Relaxed structures: amorphous Y74Zr26 oxide

A learned potential made each cell by melting and quenching, and DFT then relaxed it at 0 K.

A cell of the glass, with its volume free (O62Y28Zr10), relaxed in r2SCAN+rVV10:
100
Lattice="11.1694 0 0 0 11.1694 0 0 0 11.1694" pbc="T T T"
O 1.962 0.121 0.312
O 6.98 3.614 0.254
Zr 1.266 9.377 0.315
O 5.871 6.084 0.379
O 7.958 1.027 0.537
O 10.595 1.842 0.632
O 3.097 5.612 0.568
Y 9.604 7.827 0.75
O 1.304 3.742 1.019
O 9.544 4.408 1.028
O 0.642 7.205 1.104
O 4.388 3.071 1.19
Zr 7.62 5.381 1.183
O 8.137 9.491 1.199
Y 3.932 10.789 1.158
Y 4.452 7.322 1.467
O 2.865 8.859 1.55
Y 9.807 11.112 1.614
Y 6.308 2.138 1.816
O 5.943 11.089 1.918
Zr 2.994 4.176 2.095
Zr 10.733 3.182 2.249
O 8.533 6.742 2.349
O 0.446 9.794 2.354
O 5.879 7.893 2.927
O 6.801 4.532 2.97
O 3.355 0.355 3.096
Y 1.532 7.528 3.142
O 3.313 6.016 3.208
Y 7.045 9.728 3.305
O 0.371 1.471 3.414
O 9.062 2.646 3.361
O 8.973 10.705 3.566
O 0.51 4.365 3.652
Zr 1.604 10.757 3.791
O 3.344 3.311 3.87
O 6.434 1.689 4.004
Y 7.146 6.666 4.187
O 10.979 7.428 4.392
O 2.521 9.02 4.357
Zr 7.48 3.371 4.592
Y 4.653 0.652 4.862
Y 9.731 0.944 4.955
Y 1.523 2.774 5.062
O 8.002 8.436 5.109
O 5.55 9.851 5.103
Y 4.056 4.985 5.188
Y 10.492 5.537 5.236
O 0.215 10.485 5.288
O 8.314 5.161 5.389
O 2.515 0.748 5.588
O 5.551 6.498 5.724
Y 10.07 8.844 5.767
O 5.878 3.64 5.874
Y 3.956 8.266 5.919
O 8.594 2.503 6.163
O 0.139 1.616 6.359
O 3.101 3.504 6.541
O 0.388 4.201 6.528
O 2.654 6.458 6.477
O 8.627 10.797 6.787
Y 6.932 9.326 6.871
O 10.552 6.916 7.125
Zr 1.253 0.027 7.194
O 5.343 0.469 7.182
O 2.591 9.501 7.197
Y 6.72 5.067 7.373
Y 7.212 1.534 7.545
Y 10.319 2.878 7.819
O 11.084 9.618 7.773
Y 4.128 2.211 7.923
Y 2.011 4.753 7.913
O 7.763 7.245 7.935
O 5.158 8.626 7.931
Y 1.333 7.913 8.153
O 8.756 4.486 8.526
O 2.67 0.738 8.566
O 6.028 3.083 8.625
O 0.151 1.036 8.848
O 5.365 5.759 8.85
Zr 9.382 6.361 8.758
O 8.782 1.571 8.959
Y 4.002 10.154 8.954
Y 9.649 10.695 8.998
O 7.519 9.855 9.333
O 2.134 6.273 9.387
O 3.09 3.388 9.472
O 0.336 4.042 9.518
Y 6.274 7.512 9.677
O 2.282 9.024 9.839
O 10.867 7.037 9.948
Y 1.452 1.977 10.361
Y 4.968 4.28 10.408
O 5.103 0.391 10.467
O 8.276 6.654 10.626
Y 8.858 2.819 10.705
Zr 1.125 5.614 10.91
O 10.459 9.815 10.977
O 5.272 8.977 11.102
Zr 6.798 10.54 11.114

A cell of the glass, with its volume free (O62Y28Zr10), relaxed in r2SCAN+rVV10:
100
Lattice="11.237 0 0 0 11.237 0 0 0 11.237" pbc="T T T"
Zr 3.903 2.424 0.345
Y 0.026 11.179 0.258
Y 11.184 3.275 0.425
Zr 2.794 5.419 0.412
Y 8.636 8.867 0.378
Zr 7.872 2.271 0.635
Y 2.682 9.255 0.668
O 5.861 1.808 0.833
O 2.063 3.211 0.9
O 4.459 4.485 1.111
O 9.069 6.71 1.071
O 3.776 7.294 1.235
O 9.786 1.542 1.341
O 6.557 7.702 1.462
O 0.956 8.114 1.49
O 7.454 10.469 1.461
O 7.62 4.311 1.605
O 10.143 9.888 1.78
O 4.529 10.153 1.832
O 1.495 10.75 1.872
Y 11.121 6.24 2.104
O 2.072 5.63 2.314
O 3.823 2.205 2.461
O 11.149 3.964 2.479
Y 5.702 3.453 2.688
Zr 7.637 6.353 2.682
Y 8.953 0.06 2.947
O 7.581 2.04 2.889
Y 3.18 0.22 3.132
Y 2.055 3.482 3.097
Zr 0.394 9.25 3.144
Y 6.246 9.404 3.14
Y 3.767 6.529 3.513
Y 9.34 3.449 3.581
O 5.897 5.563 3.651
O 9.272 5.702 3.67
O 7.82 7.949 3.859
O 0.148 7.388 3.966
O 4.735 8.369 4.325
O 2.007 9.79 4.308
O 1.881 1.624 4.353
O 10.141 9.779 4.515
O 7.37 10.789 4.481
O 3.163 4.697 4.583
O 9.545 1.352 4.732
O 5.357 2.907 4.793
O 4.228 0.004 5.131
Y 7.059 1.651 5.125
Y 9.551 7.483 5.236
O 7.925 3.724 5.318
O 10.723 3.778 5.341
Zr 3.465 9.291 5.538
Y 0.252 1.758 5.775
O 2.712 7.308 5.828
Y 6.046 4.925 5.852
Y 1.411 5.309 5.948
Y 3.653 2.08 5.981
Y 8.932 10.697 6.165
O 1.84 3.173 6.51
O 7.943 6.101 6.533
Zr 9.301 4.484 6.736
O 10.664 6.11 6.716
O 7.562 0.921 7.175
O 9.117 8.806 7.207
O 10.614 0.386 7.397
O 5.226 6.301 7.445
O 5.256 3.195 7.467
O 3.424 9.488 7.575
O 2.674 1.146 7.89
O 8.206 3.355 8.036
O 2.016 5.331 8.056
Y 3.094 7.301 8.076
O 10.809 3.715 8.188
Y 7.526 7.492 8.249
Y 11.109 9.63 8.527
Zr 6.554 2.012 8.626
O 1.02 7.857 8.644
Y 1.707 3.06 8.657
Y 9.657 1.898 8.93
Y 0.01 6.027 8.959
O 5.241 0.544 9.131
Y 5.001 4.807 9.095
Zr 3.32 10.931 9.081
O 9.123 6.545 9.329
O 6.418 6.313 9.948
O 3.355 3.653 10.005
O 1.549 10.266 10.014
O 0.308 1.749 10.11
O 6.477 3.505 10.116
O 3.759 6.449 10.076
O 7.831 1.123 10.163
O 6.885 8.92 10.215
O 9.94 9.993 10.222
O 4.258 9.245 10.311
O 9.226 3.405 10.722
Y 8.1 5.231 10.759
O 0.709 5.33 11.026
Zr 5.336 7.641 11.037
O 3.487 0.556 11.057
Y 5.82 10.897 11.182

A cell of the glass, with its volume free (O62Y28Zr10), relaxed in r2SCAN+rVV10:
100
Lattice="11.2023 0 0 0 11.2023 0 0 0 11.2023" pbc="T T T"
Y 2.791 3.208 0.205
O 6.083 6.896 0.172
O 10.373 10.481 0.238
O 3.283 7.741 0.375
O 3.11 0.824 0.503
O 4.432 4.749 0.573
Zr 0.862 0.508 0.658
Y 10.326 3.484 0.708
Y 6.575 9.029 0.729
Y 8.567 0.602 1.126
Y 6.495 3.944 1.132
Y 1.358 6.655 1.244
Zr 9.784 8.567 1.213
Zr 3.292 9.936 1.2
O 6.466 1.753 1.331
O 11.193 5.08 1.84
O 10.394 1.504 2.045
O 8.539 3.97 2.007
Y 4.622 6.64 2.001
O 8.286 9.821 2.122
O 8.705 7.185 2.237
O 2.285 2.965 2.343
O 4.937 10.599 2.267
O 1.574 10.969 2.415
O 0.152 8.172 2.451
O 2.77 5.88 2.787
O 5.887 8.192 2.822
O 3.072 8.646 2.777
O 5.428 4.708 3.018
Y 9.659 5.499 3.277
Y 5.687 1.145 3.452
Zr 3.332 4.174 3.612
Y 7.686 8.205 3.921
Y 1.308 9.305 3.927
Y 1.865 1.473 4.083
Y 9.422 1.907 4.101
O 4.038 2.225 4.161
Y 4.488 9.298 4.308
O 7.12 2.516 4.527
O 7.911 6.096 4.744
O 8.264 0.218 4.794
O 9.993 3.848 4.752
O 2.855 10.762 4.889
O 1.761 3.82 4.961
Y 6.443 4.498 5.03
O 11.062 0.962 5.279
O 10.85 6.402 5.394
O 5.48 11.106 5.399
O 4.256 4.891 5.49
O 2.562 8.056 5.527
O 5.481 7.944 5.729
O 11.198 9.209 5.667
O 8.26 8.626 5.985
Zr 0.122 4.503 6.07
Y 9.471 10.416 6.236
O 2.277 1.679 6.317
Y 6.976 1.365 6.532
Zr 3.764 0.38 6.625
Zr 0.859 7.689 6.639
Y 3.91 6.727 6.683
Y 8.855 6.654 6.727
Y 2.965 3.641 6.92
O 4.788 2.172 7.13
O 7.073 3.808 7.143
O 1.689 5.772 7.106
Y 0.494 1.197 7.469
O 9.215 1.66 7.506
O 9.917 4.892 7.544
Y 6.385 8.864 7.504
O 7.649 10.656 7.635
O 0.826 3.357 7.761
O 2.253 10.94 8.043
O 10.529 7.513 8.086
O 4.794 10.487 8.094
O 4.303 4.966 8.279
O 7.391 7.028 8.292
O 10.336 10.732 8.442
O 1.794 8.227 8.5
O 4.475 7.872 8.551
Zr 5.659 3.466 8.672
Y 8.759 3.452 8.734
O 6.878 1.723 8.938
Zr 3.3 9.523 9.15
Zr 8.555 0.369 9.195
Y 0.295 5.673 9.189
Y 0.037 9.106 9.594
O 4.378 2.588 9.968
O 6.938 4.332 10.064
O 9.741 4.847 10.231
Y 4.091 6.242 10.153
Y 7.971 6.418 10.244
O 9.14 1.895 10.504
O 1.97 5.283 10.555
Y 5.34 0.81 10.713
O 7.33 10.883 10.739
O 4.669 9.876 10.804
O 1.779 10.023 10.773
O 8.437 8.414 10.86
O 0.796 2.273 10.962
O 11 7.448 10.991

A cell of the glass, with its volume free (O62Y28Zr10), relaxed in r2SCAN+rVV10:
100
Lattice="11.0573 0 0 0 11.0573 0 0 0 11.0573" pbc="T T T"
O 2.789 10.896 0.129
O 5.93 4.752 0.433
O 3.501 3.202 0.647
Zr 9.006 9.366 0.704
O 6.401 2.03 0.766
O 8.793 2.601 0.795
O 0.763 2.952 0.804
O 10.1 7.406 0.761
O 7.531 7.816 1.123
Y 3.475 8.964 1.103
O 10.923 10.047 1.097
Zr 0.921 6.84 1.277
O 5.421 9.855 1.41
O 8.399 0.157 1.463
Y 10.443 1.209 1.546
Zr 4.122 5.069 1.613
O 9.3 4.838 1.689
Y 2.772 1.466 1.842
Zr 7.36 3.81 1.767
O 4.489 7.027 2.005
O 2.135 5.447 2.346
Y 6.375 0.543 2.45
Zr 8.883 6.735 2.454
O 2.014 8.178 2.551
O 7.07 5.692 2.691
O 1.184 0.356 2.82
O 9.254 8.993 2.852
Y 6.119 8.133 2.972
O 4.979 4.08 3.075
O 10.857 6.621 3.118
Y 0.355 4.293 3.241
Y 0.324 9.418 3.264
O 4.333 0.927 3.383
O 10.365 2.332 3.496
O 7.346 2.813 3.471
O 2.11 2.817 3.608
O 6.466 10.036 3.951
Y 2.585 6.867 4.29
O 8.007 7.386 4.327
O 9.234 4.759 4.628
Y 4.023 2.858 4.672
Y 0.953 1.299 4.811
Y 6.814 5.085 4.814
Zr 8.916 2.658 4.899
O 4.509 8.131 4.855
Y 8.467 9.759 4.964
O 10.684 10.554 5.042
O 1.061 5.322 5.148
O 1.025 8.068 5.119
Y 4.587 10.45 5.229
O 8.154 0.863 5.293
Y 10.114 6.674 5.504
O 4.657 4.795 5.688
O 2.424 10.972 5.771
O 4.87 1.38 6.208
O 10.6 2.48 6.264
O 7.477 3.333 6.3
O 2.637 3.019 6.513
O 7.103 6.253 6.628
O 6.794 9.845 6.633
O 9.68 8.587 6.723
Y 0.797 9.495 6.689
Y 5.677 7.843 6.878
Y 0.759 4.23 7.013
Y 6.869 1.254 7.075
O 10.113 5.641 7.512
Zr 3.998 4.556 7.561
Y 3.137 0.989 7.684
O 4.116 6.649 7.802
O 4.24 10.1 7.86
Y 7.922 4.756 7.973
O 1.046 0.161 8.234
O 8.533 0.44 8.253
Y 10.367 1.54 8.327
Y 8.31 9.378 8.298
O 2.163 5.206 8.431
O 1.254 8.091 8.429
O 5.726 4.395 8.601
O 6.578 8.158 8.898
O 3.37 2.89 9.038
O 0.381 3.285 9.109
O 8.512 2.909 9.214
O 6.034 1.132 9.267
Y 10.455 6.959 9.34
Zr 2.828 7.076 9.319
Y 5.376 9.998 9.741
O 9.911 9.007 9.781
O 8.48 5.843 9.87
Y 5.223 2.979 10.229
Y 0.86 10.101 10.199
Zr 1.982 3.891 10.334
O 4.363 8.071 10.318
O 10.133 0.795 10.393
Zr 7.99 1.161 10.448
O 7.556 10.17 10.366
Y 6.482 6.745 10.564
Y 9.88 4.021 10.692
O 0.558 5.539 10.686
O 3.219 5.584 10.744
O 1.731 8.095 10.949

A cell of the glass, with its volume free (O60Y28Zr9), relaxed in r2SCAN+rVV10:
97
Lattice="11.1024 0 0 0 11.1024 0 0 0 11.1024" pbc="T T T"
O 2.546 11.039 0.002
Y 7.81 6.611 0.085
Y 3.179 5.302 0.154
O 5.351 0.965 0.426
O 9.768 7.756 0.537
O 7.21 8.888 0.475
O 10.337 2.349 0.696
O 9.339 5.122 0.664
O 9.552 10.892 0.827
O 1.276 4.769 0.935
O 4.802 4.042 1.015
O 7.656 2.45 1.06
O 4.318 6.93 1.113
O 1.461 7.901 1.63
Y 10.942 6.29 1.726
O 3.688 9.408 1.662
Zr 2.983 0.267 2.028
O 0.963 0.644 2.028
Y 5.71 8.605 1.992
O 6.961 6.525 2.129
Y 8.933 9.134 2.123
Zr 9.142 1.333 2.239
Y 0.939 3.063 2.182
O 7.324 11.075 2.161
Zr 6.015 1.73 2.284
O 3.024 2.282 2.316
Y 5.104 5.435 2.739
O 10.24 4.875 3.305
Zr 2.611 8.144 3.312
O 4.783 0.521 3.433
O 9.894 7.606 3.411
O 5.496 3.347 3.518
O 3.102 6.171 3.541
O 10.49 2.129 3.603
O 7.656 1.868 3.688
O 2.368 10.229 3.738
O 9.646 10.655 3.67
O 7.241 8.714 3.774
Y 8.393 6.092 3.91
O 4.531 8.48 4.218
Y 0.558 0.308 4.342
O 1.497 3.813 4.268
Y 3.508 2.805 4.448
O 6.241 5.859 4.667
Y 7.633 10.859 4.715
O 1.355 7.932 4.923
Zr 10.585 3.762 4.985
O 2.418 1.156 5.3
Y 6.844 3.256 5.276
Zr 6.142 7.763 5.344
Y 4.089 10.664 5.335
Y 2.15 5.827 5.515
O 8.671 4.446 5.557
Y 10.196 8.391 5.576
O 3.891 4.503 5.869
O 8.273 7.229 5.929
O 5.003 1.934 6.123
O 6.078 9.877 6.093
O 8.024 1.407 6.301
O 10.961 2.243 6.444
O 0.264 5.039 6.394
O 8.82 9.928 6.375
O 0.446 10.514 6.483
O 3.016 7.192 7.084
Y 1.827 1.112 7.355
O 6.054 7.282 7.374
Y 9.759 0.523 7.468
O 6.449 3.83 7.46
Zr 4.322 3.646 7.6
O 10.893 7.88 7.583
Y 1.703 8.826 7.597
O 3.236 10.575 7.574
Y 7.98 5.511 7.688
Y 6.517 1.378 7.794
O 2.374 3.167 7.886
Y 7.441 9.051 7.887
Y 0.302 3.718 8.092
Y 4.328 7.015 8.699
O 4.679 2.001 8.912
O 9.539 4.312 8.886
O 0.223 1.439 8.973
O 6.321 10.621 8.979
O 8.271 7.292 9.052
O 9.088 10.224 9.164
O 4.366 4.843 9.296
O 7.76 1.931 9.573
Y 10.162 8.361 9.573
Y 4.264 11.04 9.684
O 4.146 8.872 9.843
O 1.015 9.401 9.83
O 2.371 6.92 9.991
O 7.244 4.75 10.16
Y 5.787 3.196 10.464
Zr 8.925 3.528 10.674
Y 7.542 11.061 10.826
Y 0.31 0.38 10.897
Zr 2.548 8.612 11.091

A cell of the glass, with its volume free (O62Y28Zr10), relaxed in r2SCAN+rVV10:
100
Lattice="11.2704 0 0 0 11.2704 0 0 0 11.2704" pbc="T T T"
O 6.964 9.871 0.008
Y 7.882 2.715 0.183
O 3.048 2.748 0.383
Y 8.448 8.157 0.398
O 1.036 5.766 0.616
O 1.468 8.753 0.632
O 5.962 3.499 0.68
Y 11.257 10.636 0.667
O 3.947 5.574 0.779
O 4.259 8.367 0.781
O 2.37 0.029 1.328
O 9.735 6.567 1.378
O 9.431 3.748 1.498
Y 2.309 4.34 1.766
Y 0.371 7.392 2.129
O 7.173 7.799 2.148
Zr 3.029 9.526 2.064
Y 5.275 6.801 2.212
O 10.029 9.146 2.156
O 0.029 0.65 2.468
O 7.44 2.051 2.585
Zr 5.921 3.374 2.666
O 6.76 5.156 2.954
Y 9.803 2.163 3.134
O 3.898 3.265 3.118
Y 8.885 5.672 3.071
O 0.944 3.221 3.2
O 1.967 5.982 3.269
O 1.504 9.021 3.307
Y 2.122 1.307 3.419
O 4.11 8.232 3.532
O 3.726 10.938 3.487
Y 8.077 9.138 3.623
O 8.847 11.245 3.711
Y 10.993 10.258 3.852
O 10.703 6.661 4.048
O 4.704 5.707 4.448
O 9.725 4.078 4.466
O 6.135 3.138 4.734
Y 0.642 4.805 4.709
Y 7.176 1.066 4.804
Zr 3.039 6.884 4.771
O 8.086 7.094 4.821
O 6.586 10.011 5.124
O 0.727 0.404 5.21
Y 4.421 9.858 5.169
Zr 4.123 3.705 5.26
O 9.563 9.268 5.326
O 3.118 2.018 5.36
O 9.121 1.812 5.468
Y 6.784 5.449 5.489
O 1.353 7.311 5.879
O 2.614 5.014 6.001
Zr 10.487 7.473 5.96
O 3.945 7.914 6.321
Zr 9.766 3.487 6.505
O 10.771 5.465 6.619
Y 10.087 11.248 6.648
O 6.256 1.246 6.837
O 0.506 3.117 6.789
O 5.226 4.28 6.839
Y 7.482 8.808 6.912
Y 1.922 1.228 6.955
O 3.315 10.632 6.99
O 8.128 4.574 7.109
O 0.107 9.159 7.129
O 6.563 6.833 7.295
O 9.114 7.399 7.558
Y 2.224 8.662 7.552
Y 4.603 6.186 7.929
O 9.206 2.098 8.038
Y 1.211 5.021 8.049
O 8.86 10.134 8.01
O 0.211 0.576 8.128
Y 6.899 2.983 8.056
Y 4.933 0.344 8.322
O 6.202 9.822 8.558
O 3.265 1.763 8.876
Zr 7.815 6.014 8.941
O 1.076 7.221 8.96
Y 10.426 8.458 8.977
O 6.015 4.873 9.19
O 3.071 5.246 9.241
O 3.866 7.986 9.177
Zr 10.743 1.93 9.428
O 0.154 3.813 9.592
O 6.602 1.579 9.723
Y 8.005 11.028 9.787
O 8.468 4.244 9.962
O 9.401 6.787 10.057
O 6.777 7.377 10.161
Zr 5.39 9.004 10.33
O 4.181 10.776 10.309
Y 4.453 4.024 10.493
O 0.864 0.84 10.554
O 9.757 9.676 10.63
Y 2.561 7.03 10.748
Zr 2.818 0.985 10.792
O 9.436 1.22 10.814
Y 10.289 5.063 11.142
